Relaxed structures: P-3m1 CaMg2N2(10-11) on I-42d CuInSe2(110)

2 cells of CaMg2N2(10-11) on 1 of CuInSe2(110), with [1-210] along [1-11]; the film is strained by +4.6% and −4.7% in the plane and +0.3% along its normal. The learned potential PET-MAD placed the film on the substrate, for up to three pairs of terminations. DFT then relaxed up to 6 Å on each side of the interface, with the rest of the substrate held and the rest of the film rigid, and the same atoms of each slab alone.

The interface (14 Ca, 11 Cu, 11 In, 28 Mg, 28 N and 22 Se atoms), relaxed in r2SCAN+rVV10:
114
Lattice="7.1032 0 0 -2.3901 6.689 0 0 0 53.76" pbc="T T F"
Se 2.552 0.927 6.742
Se 4.715 4.078 6.909
Cu 2.667 3.074 7.63
In -1.908 6.515 7.613
Cu 3.309 0.126 8.851
Se 1.193 4.343 8.954
In 5.916 3.265 9.055
Se 5.732 0.689 9.186
Se 2.285 0.762 10.954
In 2.359 3.377 11.078
Cu 4.705 6.684 11.061
Se 4.801 4.273 11.212
Se 5.988 0.937 13.002
In 3.552 0 13.126
Cu -1.195 3.345 13.126
Se 1.099 4.08 13.25
Se 4.65 4.08 15.048
In 0 0 15.172
Cu 2.357 3.345 15.172
Se 2.436 0.937 15.295
Se 1.241 4.282 17.094
Cu 3.552 0 17.217
In -1.195 3.345 17.217
Se 5.845 0.735 17.341
Se 2.294 0.735 19.139
Cu 0 0 19.263
In 2.357 3.345 19.263
Se 4.793 4.282 19.387
Se 5.988 0.937 21.185
In 3.552 0 21.309
Cu -1.195 3.345 21.309
Se 1.099 4.08 21.432
Se 4.623 4.076 23.156
Se 2.364 1.002 23.4
Cu 2.309 3.421 23.425
In 4.675 6.669 23.4
In -1.043 3.298 25.172
Cu 3.424 0.113 25.343
Se 1.286 4.426 25.369
Se 5.714 0.751 25.564
Se 1.938 0.962 27.032
Se 4.813 4.317 27.156
In 2.421 3.4 27.579
Cu 6.718 0.285 27.706
Mg -0.811 5.574 28.999
Mg 2.477 5.852 29.192
Ca 4.851 2.055 29.512
N 6.682 0.001 29.689
N 2.591 3.806 29.809
Ca 1.266 1.714 29.929
N 0.764 6.582 29.903
N -0.912 3.758 30.266
Mg 4.413 4.714 30.704
Mg 0.812 4.661 30.832
Mg 3.108 0.408 31.845
Mg 6.518 0.451 31.792
N 1.224 1.331 32.447
N 4.763 1.35 32.546
Ca -0.854 3.225 32.639
Ca 2.741 3.21 32.736
N 4.237 5.132 32.779
N 0.761 5.069 32.906
Mg -1.092 6.057 33.456
Mg 2.473 6.06 33.522
Mg 1.053 1.762 34.563
Mg 4.605 1.762 34.563
N -0.761 2.7 35.22
N 2.791 2.7 35.22
Ca 0.786 4.59 35.398
Ca 4.337 4.59 35.398
N -1.22 6.48 35.58
N 2.332 6.48 35.58
Mg 2.907 0.728 36.236
Mg 6.459 0.728 36.236
Mg -0.848 3.121 37.295
Mg 2.704 3.121 37.295
N 0.89 4.059 37.952
N 4.442 4.059 37.952
Ca -1.115 5.949 38.129
Ca 2.437 5.949 38.129
N 2.821 1.151 38.311
N 6.373 1.151 38.311
Mg 1.007 2.088 38.967
Mg 4.558 2.088 38.967
Mg 0.803 4.481 40.026
Mg 4.355 4.481 40.026
N -1.011 5.419 40.683
N 2.541 5.419 40.683
Ca 2.926 0.62 40.861
Ca 6.478 0.62 40.861
N 0.92 2.51 41.042
N 4.472 2.51 41.042
Mg -0.894 3.447 41.699
Mg 2.658 3.447 41.699
Mg -1.141 5.843 42.748
Mg 2.41 5.843 42.748
N 2.99 0.093 43.367
N 6.542 0.093 43.367
Ca 0.96 2.015 43.574
Ca 4.511 2.015 43.574
N -1.031 3.877 43.784
N 2.521 3.877 43.784
Mg 0.699 4.819 44.452
Mg 4.25 4.819 44.452
Mg 2.812 0.569 45.398
Mg 6.364 0.569 45.398
N 1.018 1.504 46.053
N 4.569 1.504 46.053
Ca -0.907 3.27 46.409
Ca 2.644 3.27 46.409
N 0.466 5.337 46.498
N 4.018 5.337 46.498
Mg -1.333 6.269 47.035
Mg 2.218 6.269 47.035

The strained slab of P-3m1 CaMg2N2(10-11) alone (14 Ca, 28 Mg and 28 N atoms), relaxed in r2SCAN+rVV10:
70
Lattice="7.1032 0 0 -2.3901 6.689 0 0 0 32" pbc="T T F"
Mg -0.902 5.626 7.106
Mg 2.649 5.626 7.106
N 0.85 6.555 7.633
N 4.402 6.555 7.633
Ca 1.052 1.947 7.727
Ca 4.604 1.947 7.727
N -0.86 3.701 8.079
N 2.691 3.701 8.079
Mg 0.893 4.643 8.728
Mg 4.445 4.642 8.728
Mg 3.006 0.395 9.675
Mg 6.558 0.395 9.675
N 1.183 1.342 10.335
N 4.735 1.342 10.335
Ca -0.806 3.198 10.557
Ca 2.745 3.198 10.557
N 0.712 5.117 10.758
N 4.263 5.117 10.758
Mg -1.1 6.058 11.378
Mg 2.451 6.058 11.378
Mg 1.048 1.763 12.432
Mg 4.6 1.763 12.432
N -0.766 2.701 13.089
N 2.786 2.701 13.089
Ca 0.781 4.591 13.267
Ca 4.332 4.591 13.267
N -1.225 6.481 13.449
N 2.327 6.481 13.449
Mg 2.902 0.73 14.105
Mg 6.454 0.73 14.105
Mg -0.853 3.123 15.164
Mg 2.699 3.123 15.164
N 0.885 4.061 15.821
N 4.437 4.061 15.821
Ca -1.12 5.951 15.998
Ca 2.432 5.951 15.998
N 2.816 1.152 16.18
N 6.368 1.152 16.18
Mg 1.002 2.089 16.837
Mg 4.553 2.089 16.837
Mg 0.798 4.482 17.895
Mg 4.35 4.482 17.895
N -1.016 5.42 18.552
N 2.536 5.42 18.552
Ca 2.921 0.621 18.73
Ca 6.473 0.621 18.73
N 0.915 2.511 18.912
N 4.467 2.511 18.912
Mg -0.899 3.449 19.568
Mg 2.653 3.449 19.568
Mg -1.146 5.844 20.617
Mg 2.405 5.844 20.617
N 2.985 0.094 21.236
N 6.537 0.094 21.236
Ca 0.955 2.016 21.443
Ca 4.506 2.016 21.443
N -1.036 3.878 21.653
N 2.516 3.878 21.653
Mg 0.694 4.82 22.321
Mg 4.245 4.82 22.321
Mg 2.807 0.57 23.268
Mg 6.359 0.57 23.268
N 1.013 1.505 23.922
N 4.564 1.505 23.922
Ca -0.912 3.272 24.278
Ca 2.639 3.272 24.278
N 0.461 5.338 24.367
N 4.013 5.338 24.367
Mg -1.338 6.271 24.904
Mg 2.213 6.271 24.904
